Relaxed point defects in GeZn3N2O2 (Pmc21)

Each is one defect in a periodic cell, named by the atoms that it adds and removes. Nearby atoms may have rearranged, and its site needn't be the most stable one. Unless it was free, the lattice is the bulk crystal's, which may come from another functional.

Zn in place of one O atom (Ge12N24O23Zn37, charge +4), loosely relaxed in r2SCAN:
96
Lattice="0 0 -10.4063 9.434 0 -5.2032 0 -11.2879 0" pbc="T T T"
Zn 9.375 -6.543 -15.576
N 6.26 -0.821 -13.763
N 9.42 -0.886 -13.738
N 7.879 -9.496 -13.558
O 6.303 -6.622 -13.551
O 7.66 -3.676 -13.634
Zn 9.208 -4.539 -13.139
Ge 9.409 -10.457 -13.011
Ge 6.291 -10.403 -13.018
Zn 7.805 -1.816 -13.002
Zn 4.759 -7.646 -12.885
Zn 7.889 -7.602 -12.93
Zn 6.189 -4.771 -12.945
N 3.174 -10.516 -11.151
N 6.297 -10.473 -11.154
N 9.423 -10.488 -11.141
O 7.9 -7.578 -10.95
O 6.36 -4.785 -10.983
N 1.573 -1.824 -10.953
N 4.737 -1.808 -10.999
N 7.866 -1.822 -10.988
O 4.701 -7.595 -10.918
O 3.179 -4.69 -10.858
O 1.575 -7.595 -10.778
Zn 1.573 -9.614 -10.465
Zn 4.722 -9.492 -10.375
Zn 7.848 -9.477 -10.378
Zn 3.2 -6.539 -10.373
Zn 4.83 -3.686 -10.416
Zn 7.85 -3.693 -10.369
Ge 3.16 -0.943 -10.403
Ge 6.294 -0.897 -10.417
Ge 9.421 -0.931 -10.401
Zn 6.255 -6.622 -10.313
Zn 1.579 -3.688 -10.311
Zn 9.044 -6.406 -10.04
N 6.315 -0.82 -8.558
Zn 1.572 -7.779 -8.527
N 3.158 -0.887 -8.533
N 1.572 -9.64 -8.401
N 4.701 -9.496 -8.359
N 7.863 -9.499 -8.367
O 7.934 -3.778 -8.411
O 4.92 -3.675 -8.433
O 6.279 -6.624 -8.344
O 1.57 -3.828 -8.29
O 0.102 -6.523 -8.225
O 3.035 -6.518 -8.208
Zn 3.368 -4.523 -7.924
Ge 3.171 -10.456 -7.811
Ge 6.289 -10.402 -7.814
Ge 9.406 -10.427 -7.801
Zn 1.572 -1.871 -7.782
Zn 7.858 -1.877 -7.814
Zn 4.773 -1.816 -7.795
Zn 7.825 -7.65 -7.677
Zn 4.69 -7.602 -7.731
Zn 6.387 -4.772 -7.739
Zn 1.577 -5.818 -6.867
N 6.278 -10.473 -5.951
N 3.152 -10.491 -5.941
N 9.403 -10.514 -5.943
O 4.673 -7.58 -5.752
O 0.126 -4.839 -5.842
O 3.03 -4.822 -5.837
O 6.224 -4.785 -5.777
N 1.571 -1.812 -5.77
N 4.713 -1.823 -5.782
N 7.843 -1.814 -5.796
O 7.875 -7.598 -5.712
O 9.412 -4.692 -5.649
Zn 4.724 -9.478 -5.177
Zn 7.849 -9.494 -5.167
Zn 4.726 -3.696 -5.166
Zn 7.757 -3.693 -5.211
Ge 3.156 -0.932 -5.198
Ge 6.286 -0.899 -5.217
Ge 9.417 -0.944 -5.202
Zn 1.573 -9.74 -5.087
Zn 6.318 -6.625 -5.114
Zn 1.571 -3.632 -5.052
Zn 3.532 -6.402 -4.841
N 0.004 -0.845 -3.34
N 3.136 -0.845 -3.34
N 4.719 -9.497 -3.167
O 4.648 -3.772 -3.208
N 1.574 -9.491 -3.138
O 1.57 -3.742 -3.126
O 0.009 -6.58 -3.009
O 3.14 -6.576 -3.011
Ge 3.176 -10.425 -2.601
Zn 4.714 -1.871 -2.61
Zn 1.571 -1.838 -2.56
Zn 1.577 -7.627 -2.444
Zn 0.029 -4.681 -2.41
Zn 3.117 -4.673 -2.418

Zn in place of one O atom (Ge12N24O23Zn37, charge -2), relaxed in r2SCAN:
96
Lattice="0 0 -10.4063 9.434 0 -5.2032 0 -11.2879 0" pbc="T T T"
N 9.418 -0.885 -13.758
N 6.297 -0.812 -13.741
N 7.89 -9.494 -13.561
O 7.851 -3.75 -13.578
O 6.351 -6.615 -13.526
Ge 6.301 -10.378 -13.014
Zn 9.43 -4.769 -12.972
Zn 7.844 -1.886 -12.999
Zn 4.734 -1.839 -12.993
Zn 4.799 -7.618 -12.885
Zn 7.961 -7.574 -12.895
Zn 6.301 -4.755 -12.922
N 3.162 -10.488 -11.188
N 9.407 -10.549 -11.173
N 6.299 -10.437 -11.141
O 1.561 -7.589 -11.049
O 6.251 -4.747 -10.953
O 9.347 -4.553 -11.02
N 1.57 -1.8 -10.993
N 4.726 -1.792 -10.978
N 7.816 -1.799 -10.981
O 4.743 -7.595 -10.916
O 7.945 -7.491 -10.896
O 3.135 -4.671 -10.901
Zn 1.569 -9.473 -10.528
Zn 4.706 -9.461 -10.38
Zn 7.902 -9.407 -10.42
Zn 3.135 -6.573 -10.446
Ge 9.419 -0.962 -10.426
Ge 3.145 -0.912 -10.428
Ge 6.281 -0.869 -10.407
Zn 6.287 -6.589 -10.295
Zn 1.562 -3.689 -10.31
Zn 4.725 -3.693 -10.33
Zn 7.763 -3.671 -10.344
Zn 9.312 -6.253 -10.087
N 3.162 -0.891 -8.559
N 9.419 -0.845 -8.559
N 1.581 -9.671 -8.544
O 0.003 -6.577 -8.504
N 6.28 -0.82 -8.537
N 4.699 -9.503 -8.359
N 7.848 -9.506 -8.393
O 3.105 -6.609 -8.449
O 1.58 -3.758 -8.352
O 4.731 -3.759 -8.366
O 7.836 -3.729 -8.37
O 6.229 -6.61 -8.33
O 9.328 -6.529 -8.158
Zn 1.525 -7.745 -8.088
Ge 3.144 -10.455 -7.845
Ge 0.008 -10.448 -7.839
Ge 6.277 -10.39 -7.805
Ge 9.422 -10.403 -7.846
Zn 3.15 -4.776 -7.756
Zn 1.573 -1.889 -7.799
Zn 4.731 -1.89 -7.794
Zn 7.844 -1.856 -7.793
Zn 4.631 -7.585 -7.705
Zn 7.784 -7.626 -7.721
Zn 6.291 -4.755 -7.718
N 3.182 -10.554 -5.98
N 9.409 -10.492 -5.98
N 6.274 -10.441 -5.935
O 7.808 -7.603 -5.76
Zn 1.603 -7.408 -5.828
O 6.333 -4.758 -5.755
O 3.256 -4.574 -5.804
N 1.574 -1.83 -5.779
N 4.763 -1.805 -5.777
N 7.851 -1.797 -5.778
O 4.621 -7.483 -5.712
Zn 1.585 -9.617 -5.286
Zn 9.404 -6.574 -5.276
Zn 7.867 -9.458 -5.179
Zn 4.668 -9.397 -5.215
Zn 1.587 -3.76 -5.182
Ge 3.163 -0.962 -5.223
Ge 6.297 -0.874 -5.203
Ge 9.429 -0.914 -5.221
Zn 6.279 -6.6 -5.086
Zn 4.835 -3.674 -5.134
Zn 7.859 -3.701 -5.134
Zn 3.264 -6.256 -4.806
N 3.156 -0.835 -3.356
N 1.563 -9.502 -3.232
N 4.726 -9.486 -3.19
O 1.58 -3.701 -3.187
O 4.756 -3.715 -3.157
O 3.269 -6.492 -2.865
Zn 1.592 -7.526 -2.689
Ge 3.151 -10.39 -2.649
Zn 1.574 -1.83 -2.608
Zn 0.008 -4.627 -2.486
Zn 3.154 -4.588 -2.445
O 0.006 -4.675 -0.54

Zn in place of one O atom (Ge12N24O23Zn37, charge +3, atomic moments summing to 0.7 μB), loosely relaxed in r2SCAN:
96
Lattice="0 0 -10.4063 9.434 0 -5.2032 0 -11.2879 0" pbc="T T T"
N 6.269 -0.826 -13.755
N 9.415 -0.865 -13.741
N 7.874 -9.495 -13.559
O 7.746 -3.701 -13.614
O 6.313 -6.606 -13.545
Zn 9.315 -4.562 -13.057
Ge 6.29 -10.404 -13.014
Ge 9.411 -10.444 -13.008
Zn 7.824 -1.834 -13.001
Zn 4.772 -7.624 -12.888
Zn 7.891 -7.597 -12.93
Zn 6.232 -4.747 -12.948
N 3.173 -10.506 -11.155
N 6.293 -10.48 -11.149
N 9.429 -10.475 -11.137
O 6.337 -4.756 -10.98
N 1.573 -1.809 -10.966
N 4.732 -1.811 -10.993
N 7.871 -1.822 -10.983
O 4.723 -7.581 -10.916
O 7.891 -7.578 -10.945
O 3.167 -4.688 -10.904
O 1.574 -7.582 -10.773
Zn 1.573 -9.596 -10.468
Zn 4.722 -9.479 -10.377
Zn 7.842 -9.475 -10.381
Zn 3.216 -6.521 -10.363
Zn 4.793 -3.694 -10.387
Zn 7.874 -3.718 -10.377
Ge 3.159 -0.934 -10.407
Ge 6.295 -0.908 -10.416
Ge 9.426 -0.92 -10.403
Zn 6.288 -6.59 -10.308
Zn 1.576 -3.688 -10.339
Zn 9.235 -6.554 -10.096
N 6.304 -0.826 -8.553
Zn 1.57 -7.763 -8.528
N 3.168 -0.867 -8.538
N 1.571 -9.631 -8.412
N 4.702 -9.497 -8.359
N 7.857 -9.494 -8.365
O 7.906 -3.761 -8.411
O 4.832 -3.709 -8.406
O 6.272 -6.608 -8.34
O 0.085 -6.526 -8.258
O 3.057 -6.531 -8.252
O 1.571 -3.742 -8.345
Zn 3.257 -4.566 -7.853
Ge 3.165 -10.445 -7.806
Ge 6.286 -10.404 -7.81
Ge 9.41 -10.415 -7.808
Zn 7.856 -1.874 -7.809
Zn 1.576 -1.836 -7.793
Zn 4.758 -1.841 -7.791
Zn 4.691 -7.598 -7.733
Zn 7.815 -7.628 -7.684
Zn 6.354 -4.749 -7.744
Zn 1.573 -6.15 -6.629
N 3.141 -10.476 -5.936
N 6.279 -10.48 -5.945
N 9.402 -10.504 -5.948
O 0.1 -4.817 -5.823
O 3.048 -4.817 -5.821
O 6.247 -4.758 -5.777
N 1.571 -1.802 -5.774
N 4.706 -1.825 -5.775
N 7.845 -1.809 -5.789
O 4.691 -7.579 -5.747
O 7.86 -7.583 -5.713
O 9.418 -4.685 -5.704
Zn 4.726 -9.476 -5.179
Zn 7.847 -9.479 -5.173
Zn 9.364 -6.519 -5.166
Zn 4.708 -3.723 -5.173
Zn 7.789 -3.693 -5.188
Ge 3.151 -0.92 -5.2
Ge 6.28 -0.908 -5.212
Ge 9.42 -0.934 -5.204
Zn 1.569 -9.617 -5.123
Zn 6.295 -6.593 -5.106
Zn 1.575 -3.646 -5.087
Zn 3.353 -6.551 -4.89
N 0.001 -0.837 -3.339
N 3.139 -0.837 -3.341
N 4.721 -9.491 -3.164
O 4.674 -3.762 -3.206
N 1.572 -9.478 -3.143
O 1.573 -3.738 -3.147
O 0.006 -6.591 -3.011
O 3.144 -6.59 -3.01
Ge 3.169 -10.414 -2.608
Zn 4.714 -1.874 -2.608
Zn 1.573 -1.841 -2.572
Zn 0.014 -4.685 -2.466
Zn 3.132 -4.683 -2.462
Zn 1.576 -7.617 -2.416

Zn in place of one N atom (Ge12N23O24Zn37, charge +1), loosely relaxed in r2SCAN:
96
Lattice="0 0 -10.4063 9.434 0 -5.2032 0 -11.2879 0" pbc="T T T"
Zn 9.393 -6.588 -15.514
N 6.247 -0.882 -13.766
N 9.401 -0.79 -13.762
N 7.652 -9.482 -13.593
O 6.278 -6.595 -13.569
O 7.809 -3.731 -13.597
Ge 9.287 -10.287 -13.091
Ge 6.199 -10.455 -13.028
Zn 7.843 -1.842 -13.019
Zn 4.751 -7.646 -12.928
Zn 7.837 -7.609 -12.941
Zn 6.261 -4.747 -12.942
Zn 9.372 -4.62 -12.946
N 3.221 -10.539 -11.209
N 6.277 -10.531 -11.165
N 9.416 -10.486 -11.19
Zn 1.565 -9.606 -10.967
O 4.715 -7.599 -10.954
O 7.87 -7.585 -10.961
O 6.299 -4.759 -10.976
N 4.716 -1.853 -10.987
N 7.863 -1.855 -11.005
N 1.57 -1.817 -10.984
O 3.129 -4.749 -10.927
O 1.575 -7.702 -10.692
Ge 9.432 -0.929 -10.482
Zn 4.755 -9.481 -10.384
Zn 7.84 -9.483 -10.439
Zn 7.876 -3.754 -10.374
Zn 4.735 -3.75 -10.369
Ge 6.295 -0.952 -10.428
Ge 3.16 -0.94 -10.41
Zn 3.187 -6.585 -10.32
Zn 6.29 -6.604 -10.332
Zn 1.572 -3.711 -10.333
Zn 9.341 -6.587 -10.182
Zn 1.561 -8.799 -8.686
N 6.324 -0.88 -8.564
N 3.165 -0.779 -8.556
N 4.926 -9.483 -8.389
N 7.912 -9.518 -8.416
O 6.311 -6.59 -8.364
O 7.887 -3.782 -8.397
O 1.568 -3.715 -8.352
O 4.762 -3.722 -8.393
O 0.011 -6.57 -8.316
O 3.153 -6.559 -8.325
Ge 9.411 -10.474 -7.891
Ge 3.285 -10.275 -7.879
Ge 6.383 -10.453 -7.827
Zn 7.876 -1.908 -7.82
Zn 1.571 -1.778 -7.825
Zn 4.721 -1.831 -7.814
Zn 4.752 -7.606 -7.74
Zn 7.838 -7.644 -7.731
Zn 6.31 -4.738 -7.745
Zn 3.199 -4.612 -7.743
Zn 1.59 -6.772 -7.256
N 3.163 -10.487 -5.98
N 6.299 -10.528 -5.964
N 9.351 -10.545 -6.01
O 4.719 -7.586 -5.76
O 7.874 -7.604 -5.754
O 0.028 -4.793 -5.775
O 3.124 -4.796 -5.776
O 6.279 -4.763 -5.777
N 4.715 -1.853 -5.801
N 7.856 -1.857 -5.791
N 1.576 -1.837 -5.81
O 1.576 -7.542 -5.551
Ge 3.15 -0.928 -5.268
Zn 1.573 -9.493 -5.248
Zn 4.736 -9.483 -5.229
Zn 7.824 -9.484 -5.181
Zn 4.708 -3.753 -5.168
Zn 7.837 -3.75 -5.168
Zn 1.577 -3.73 -5.155
Ge 6.282 -0.948 -5.223
Ge 9.411 -0.945 -5.21
Zn 6.303 -6.608 -5.132
Zn 3.248 -6.591 -4.977
N 0.007 -0.888 -3.403
N 3.135 -0.892 -3.392
N 4.669 -9.52 -3.208
O 1.568 -3.769 -3.178
O 4.688 -3.787 -3.191
N 1.572 -9.533 -3.133
O 0.007 -6.607 -3.03
O 3.148 -6.609 -3.029
Ge 3.167 -10.474 -2.686
Zn 1.569 -1.888 -2.612
Zn 4.7 -1.914 -2.609
Zn 1.577 -7.618 -2.548
Zn 0.007 -4.718 -2.486
Zn 3.128 -4.718 -2.49
O 0.013 -4.752 -0.516

Zn in place of one N atom (Ge12N23O24Zn37, charge +3), loosely relaxed in r2SCAN:
96
Lattice="0 0 -10.4063 9.434 0 -5.2032 0 -11.2879 0" pbc="T T T"
Zn 9.376 -6.562 -15.569
N 6.28 -0.849 -13.776
N 7.82 -9.483 -13.588
O 6.318 -6.593 -13.565
O 7.789 -3.716 -13.63
Zn 9.33 -4.632 -13.053
Ge 6.266 -10.43 -13.03
Ge 9.345 -10.406 -13.019
Zn 6.236 -4.735 -12.967
Zn 7.835 -1.848 -13.019
Zn 4.78 -7.624 -12.905
Zn 7.872 -7.587 -12.922
N 3.206 -10.517 -11.179
N 6.306 -10.505 -11.168
O 7.857 -7.586 -10.954
O 6.328 -4.746 -11.003
N 1.571 -1.815 -10.999
N 4.728 -1.827 -11.008
N 7.883 -1.839 -11.008
O 4.721 -7.592 -10.934
O 3.153 -4.725 -10.914
Zn 1.573 -9.586 -10.771
O 1.57 -7.662 -10.723
Zn 4.756 -9.474 -10.407
Zn 7.849 -9.469 -10.412
Zn 3.196 -6.563 -10.361
Zn 7.91 -3.762 -10.411
Zn 1.574 -3.703 -10.367
Zn 4.774 -3.721 -10.41
Ge 3.159 -0.942 -10.445
Ge 6.303 -0.935 -10.44
Zn 6.285 -6.581 -10.333
Zn 9.293 -6.63 -10.101
Zn 1.564 -8.211 -8.606
N 6.29 -0.852 -8.574
N 0.014 -0.811 -8.568
N 3.127 -0.815 -8.573
N 4.757 -9.489 -8.39
N 7.864 -9.505 -8.396
O 6.253 -6.595 -8.363
O 1.572 -3.773 -8.376
O 7.901 -3.764 -8.433
O 4.786 -3.726 -8.427
O 0.148 -6.71 -8.308
O 2.987 -6.72 -8.306
O 9.408 -6.597 -8.175
Ge 9.41 -10.435 -7.857
Ge 3.239 -10.415 -7.814
Ge 6.315 -10.432 -7.828
Zn 6.343 -4.738 -7.762
Zn 3.246 -4.637 -7.848
Zn 1.572 -1.864 -7.818
Zn 4.734 -1.859 -7.816
Zn 7.863 -1.887 -7.837
Zn 4.702 -7.593 -7.721
Zn 7.789 -7.626 -7.706
Zn 1.57 -6.289 -6.908
N 0.017 -10.475 -5.965
N 3.137 -10.48 -5.966
N 6.279 -10.506 -5.966
N 9.376 -10.52 -5.979
O 0.08 -4.87 -5.862
O 3.07 -4.871 -5.861
O 4.722 -7.587 -5.753
O 6.249 -4.748 -5.797
N 1.574 -1.844 -5.804
N 4.698 -1.841 -5.805
N 7.85 -1.826 -5.806
O 7.855 -7.595 -5.734
O 9.424 -4.721 -5.71
O 1.574 -7.524 -5.464
Zn 1.579 -9.455 -5.187
Zn 4.738 -9.468 -5.206
Zn 7.829 -9.475 -5.199
Zn 4.666 -3.762 -5.203
Zn 1.577 -3.739 -5.156
Zn 7.798 -3.718 -5.206
Ge 0.012 -0.935 -5.242
Ge 3.137 -0.936 -5.239
Ge 6.275 -0.934 -5.235
Ge 9.418 -0.941 -5.238
Zn 6.293 -6.584 -5.128
Zn 3.287 -6.63 -4.895
N 0.001 -0.853 -3.38
N 3.14 -0.855 -3.377
N 4.717 -9.504 -3.186
O 1.571 -3.764 -3.193
O 4.674 -3.765 -3.227
N 1.574 -9.512 -3.124
O 3.163 -6.597 -2.97
Ge 3.17 -10.437 -2.653
Zn 1.569 -1.878 -2.623
Zn 4.712 -1.888 -2.632
Zn 1.569 -7.607 -2.537
Zn 0.008 -4.698 -2.483
Zn 3.131 -4.699 -2.482

Zn in place of one N atom (Ge12N23O24Zn37, charge -1), loosely relaxed in r2SCAN:
96
Lattice="0 0 -10.4063 9.434 0 -5.2032 0 -11.2879 0" pbc="T T T"
Ge 9.428 -0.919 -15.572
N 6.229 -0.858 -13.719
N 9.361 -0.883 -13.712
O 6.255 -6.616 -13.568
O 7.756 -3.706 -13.588
N 7.685 -9.525 -13.544
O 9.281 -6.379 -13.535
Ge 6.19 -10.428 -12.984
Ge 9.317 -10.392 -13.001
Zn 7.853 -7.623 -12.978
Zn 4.698 -1.907 -12.965
Zn 7.794 -1.857 -12.962
Zn 4.689 -7.61 -12.942
Zn 6.264 -4.779 -12.928
Zn 9.368 -4.527 -12.922
N 3.138 -10.496 -11.164
O 1.585 -7.4 -11.23
N 6.246 -10.507 -11.118
N 9.367 -10.52 -11.09
O 4.686 -7.594 -10.964
O 7.831 -7.604 -10.989
O 6.289 -4.762 -10.958
O 3.149 -4.734 -10.952
N 1.569 -1.817 -10.935
N 4.708 -1.822 -10.95
N 7.843 -1.847 -10.945
Zn 1.573 -9.299 -10.834
Zn 7.822 -9.473 -10.384
Zn 9.373 -6.58 -10.401
Zn 4.722 -3.739 -10.355
Ge 3.142 -0.912 -10.374
Ge 6.281 -0.926 -10.38
Ge 9.418 -0.941 -10.391
Zn 4.694 -9.468 -10.345
Zn 0.05 -6.615 -10.292
Zn 3.115 -6.607 -10.287
Zn 6.263 -6.621 -10.331
Zn 1.576 -3.737 -10.341
Zn 7.841 -3.749 -10.316
Zn 1.554 -9.037 -8.529
N 3.197 -0.85 -8.515
N 6.342 -0.849 -8.518
N 7.925 -9.508 -8.362
O 6.335 -6.612 -8.365
O 9.405 -6.572 -8.45
O 1.576 -3.679 -8.355
O 4.827 -3.675 -8.385
N 4.89 -9.516 -8.345
O 3.333 -6.345 -8.337
O 7.88 -3.771 -8.347
Ge 3.256 -10.361 -7.796
Ge 6.386 -10.42 -7.78
Zn 4.733 -7.612 -7.778
Zn 7.871 -1.903 -7.763
Zn 1.573 -1.774 -7.779
Zn 4.766 -1.825 -7.763
Zn 7.898 -7.607 -7.733
Zn 1.6 -6.916 -7.691
Zn 6.305 -4.773 -7.73
Zn 3.224 -4.5 -7.71
N 3.198 -10.509 -5.891
N 6.332 -10.503 -5.914
O 4.748 -7.601 -5.79
O 7.899 -7.592 -5.753
O 1.573 -7.547 -5.816
O 6.281 -4.76 -5.76
O 0.004 -4.705 -5.763
O 3.138 -4.706 -5.76
N 1.572 -1.817 -5.755
O 9.431 -4.735 -5.741
N 4.728 -1.839 -5.747
N 7.861 -1.824 -5.749
Zn 1.563 -9.486 -5.287
Zn 4.753 -9.469 -5.189
Zn 3.205 -6.58 -5.196
Zn 7.849 -3.742 -5.153
Ge 3.155 -0.933 -5.189
Ge 6.291 -0.923 -5.175
Zn 7.888 -9.468 -5.134
Zn 6.316 -6.618 -5.128
Zn 1.571 -3.715 -5.118
Zn 4.733 -3.744 -5.118
N 0.007 -0.89 -3.318
N 3.129 -0.891 -3.319
N 1.57 -9.533 -3.193
N 4.652 -9.512 -3.166
O 3.181 -6.573 -3.247
O 1.567 -3.763 -3.146
O 4.694 -3.774 -3.147
Zn 1.576 -7.563 -2.773
Ge 0.009 -10.45 -2.633
Ge 3.133 -10.45 -2.638
Zn 0.007 -4.767 -2.501
Zn 3.127 -4.767 -2.507
Zn 1.569 -1.896 -2.549
N 0.007 -10.5 -0.751

Zn in place of one N atom (Ge12N23O24Zn37, charge -3), relaxed in r2SCAN:
96
Lattice="0 0 -10.4063 9.434 0 -5.2032 0 -11.2879 0" pbc="T T T"
Ge 9.433 -0.922 -15.607
N 9.36 -0.856 -13.749
N 6.231 -0.842 -13.745
N 7.691 -9.514 -13.567
O 7.756 -3.692 -13.573
O 6.279 -6.62 -13.546
O 9.317 -6.353 -13.532
Ge 6.195 -10.412 -13.002
Ge 9.359 -10.338 -13.024
Zn 7.924 -7.61 -12.984
Zn 4.701 -1.891 -12.988
Zn 7.813 -1.824 -12.996
Zn 4.716 -7.625 -12.916
Zn 6.276 -4.782 -12.919
Zn 9.381 -4.539 -12.919
N 3.172 -10.554 -11.255
N 6.239 -10.504 -11.133
N 9.354 -10.539 -11.105
O 7.818 -7.585 -10.986
N 7.835 -1.851 -10.977
N 1.571 -1.842 -10.961
N 4.72 -1.845 -10.97
O 4.673 -7.595 -10.944
O 3.146 -4.752 -10.92
O 6.285 -4.772 -10.945
O 9.417 -4.668 -10.949
Zn 1.585 -9.416 -10.689
Zn 4.649 -9.478 -10.367
Zn 7.83 -9.467 -10.415
Ge 3.144 -0.923 -10.413
Ge 6.282 -0.929 -10.406
Ge 9.417 -0.95 -10.421
Zn 0.12 -6.672 -10.267
Zn 3.042 -6.665 -10.259
Zn 6.241 -6.637 -10.308
Zn 9.297 -6.517 -10.308
Zn 1.574 -3.748 -10.324
Zn 4.717 -3.75 -10.339
Zn 7.823 -3.73 -10.309
N 3.211 -0.847 -8.552
Zn 1.554 -8.985 -8.508
N 6.341 -0.844 -8.54
N 4.886 -9.51 -8.367
N 7.917 -9.508 -8.393
O 9.351 -6.556 -8.361
O 4.817 -3.682 -8.371
O 6.301 -6.621 -8.344
O 3.274 -6.335 -8.329
O 7.869 -3.771 -8.339
O 1.566 -3.647 -8.349
Ge 3.214 -10.326 -7.855
Ge 6.38 -10.412 -7.799
Zn 4.652 -7.607 -7.779
Zn 7.872 -1.891 -7.775
Zn 4.758 -1.818 -7.786
Zn 1.569 -1.737 -7.822
Zn 7.864 -7.624 -7.701
Zn 6.294 -4.782 -7.719
Zn 3.189 -4.523 -7.714
Zn 1.586 -7.075 -7.406
N 9.413 -10.549 -6.039
N 3.204 -10.526 -5.933
N 6.336 -10.496 -5.929
O 4.764 -7.585 -5.782
N 1.569 -1.826 -5.797
N 4.741 -1.838 -5.773
N 7.857 -1.844 -5.763
O 7.913 -7.595 -5.733
O 6.297 -4.773 -5.746
O 3.167 -4.663 -5.746
Zn 1.562 -9.404 -5.437
O 1.572 -7.391 -5.409
Zn 4.733 -9.469 -5.22
Zn 7.936 -9.479 -5.156
Ge 3.15 -0.938 -5.231
Ge 6.298 -0.922 -5.202
Zn 6.342 -6.637 -5.105
Zn 3.283 -6.516 -5.109
Zn 7.863 -3.754 -5.134
Zn 1.573 -3.711 -5.121
Zn 4.766 -3.722 -5.116
N 0.005 -0.91 -3.354
N 3.133 -0.906 -3.365
N 1.569 -9.56 -3.279
N 4.658 -9.508 -3.197
O 3.23 -6.554 -3.164
O 1.571 -3.773 -3.144
O 4.707 -3.77 -3.143
Zn 1.576 -7.584 -2.829
Ge 0.022 -10.451 -2.687
Ge 3.12 -10.45 -2.695
Zn 1.572 -1.891 -2.573
Zn 0.005 -4.755 -2.466
Zn 3.137 -4.754 -2.469
O 1.585 -7.464 -0.881
O 0.003 -4.756 -0.51

Zn in place of one N atom (Ge12N23O24Zn37, charge +2, atomic moments summing to 0.7 μB), loosely relaxed in r2SCAN:
96
Lattice="0 0 -10.4063 9.434 0 -5.2032 0 -11.2879 0" pbc="T T T"
Zn 9.396 -6.583 -15.543
N 6.266 -0.875 -13.778
N 9.427 -0.794 -13.772
N 7.737 -9.49 -13.597
O 6.294 -6.598 -13.569
O 7.811 -3.737 -13.611
Ge 9.337 -10.336 -13.06
Ge 6.239 -10.45 -13.037
Zn 6.25 -4.744 -12.957
Zn 9.363 -4.651 -13.005
Zn 7.848 -1.849 -13.029
Zn 4.77 -7.65 -12.914
Zn 7.844 -7.607 -12.937
N 3.22 -10.539 -11.205
N 6.293 -10.525 -11.174
O 7.85 -7.589 -10.961
O 6.319 -4.758 -10.992
N 1.573 -1.823 -10.998
N 4.722 -1.849 -11
N 7.877 -1.848 -11.015
Zn 1.574 -9.595 -10.927
O 4.709 -7.598 -10.945
O 3.144 -4.745 -10.915
O 1.574 -7.715 -10.598
Zn 4.758 -9.482 -10.404
Zn 7.843 -9.48 -10.432
Zn 7.896 -3.755 -10.398
Zn 4.763 -3.743 -10.389
Ge 3.16 -0.947 -10.429
Ge 6.3 -0.95 -10.44
Zn 3.181 -6.581 -10.338
Zn 6.272 -6.595 -10.332
Zn 1.577 -3.708 -10.346
Zn 9.275 -6.585 -10.141
Zn 1.557 -8.47 -8.667
N 6.304 -0.874 -8.575
N 3.144 -0.795 -8.569
N 4.84 -9.489 -8.398
N 7.88 -9.521 -8.413
O 6.277 -6.598 -8.363
O 7.894 -3.782 -8.418
O 1.57 -3.745 -8.363
O 4.765 -3.735 -8.41
O 0.097 -6.679 -8.298
O 3.046 -6.67 -8.3
O 9.408 -6.602 -8.201
Ge 9.399 -10.469 -7.883
Ge 3.24 -10.337 -7.854
Ge 6.337 -10.45 -7.833
Zn 6.322 -4.741 -7.755
Zn 3.214 -4.645 -7.8
Zn 7.864 -1.906 -7.831
Zn 1.57 -1.818 -7.824
Zn 4.719 -1.85 -7.822
Zn 4.723 -7.607 -7.733
Zn 7.804 -7.65 -7.718
Zn 1.576 -6.556 -7.025
N 0 -10.482 -5.979
N 3.149 -10.485 -5.976
N 6.29 -10.524 -5.97
N 9.362 -10.541 -6.004
O 4.73 -7.592 -5.759
O 0.048 -4.832 -5.823
O 3.106 -4.833 -5.821
O 6.272 -4.76 -5.788
N 4.705 -1.852 -5.807
N 7.858 -1.852 -5.799
N 1.574 -1.85 -5.812
O 7.873 -7.604 -5.746
O 1.574 -7.523 -5.414
Ge 0.009 -0.934 -5.265
Ge 3.14 -0.936 -5.263
Zn 1.577 -9.485 -5.223
Zn 4.737 -9.482 -5.225
Zn 7.828 -9.486 -5.196
Zn 4.693 -3.76 -5.189
Zn 1.578 -3.746 -5.166
Zn 7.828 -3.744 -5.183
Ge 6.28 -0.95 -5.238
Ge 9.419 -0.948 -5.227
Zn 6.31 -6.6 -5.132
Zn 3.307 -6.587 -4.936
N 0.001 -0.883 -3.396
N 3.14 -0.886 -3.392
N 4.697 -9.522 -3.205
O 1.573 -3.777 -3.191
O 4.683 -3.782 -3.212
N 1.573 -9.546 -3.128
O 3.169 -6.602 -2.997
Ge 3.178 -10.471 -2.677
Zn 1.573 -7.623 -2.723
Zn 1.569 -1.89 -2.623
Zn 4.709 -1.908 -2.623
Zn 0.011 -4.708 -2.479
Zn 3.133 -4.708 -2.478
O 0.011 -4.748 -0.508
